Relaxed crystal structures

TlMnCl3 (Pnma), relaxed in r2SCAN+U+rVV10:
{"group": "Pnma", "cell": {"a": 8.847, "b": 3.807, "c": 14.617}, "sites": [["Tl", "4c", 0.0643, 0.25, 0.1752], ["Mn", "4c", 0.3368, 0.25, 0.9439], ["Cl", "4c", 0.2196, 0.25, 0.7925], ["Cl", "4c", 0.3264, 0.25, 0.5022], ["Cl", "4c", 0.4758, 0.25, 0.1002]]}

MgMnCl4 (P2/c), relaxed in r2SCAN+U+rVV10:
{"group": "P2/c", "cell": {"a": 5.822, "b": 7.313, "c": 6.329, "beta": 89.96}, "sites": [["Mn", "2e", 0, 0.1261, 0.25], ["Mg", "2e", 0, 0.6242, 0.25], ["Cl", "4g", 0.2382, 0.1284, 0.5861], ["Cl", "4g", 0.2361, 0.6215, 0.5804]]}

CaMnCl4 (I41/a), relaxed in r2SCAN+U+rVV10:
{"group": "I4_1/a", "origin": 2, "cell": {"a": 6.468, "c": 13.716}, "sites": [["Mn", "4a", 0, 0.25, 0.125], ["Ca", "4b", 0, 0.25, 0.625], ["Cl", "16f", 0.1774, 0.9806, 0.2104]]}
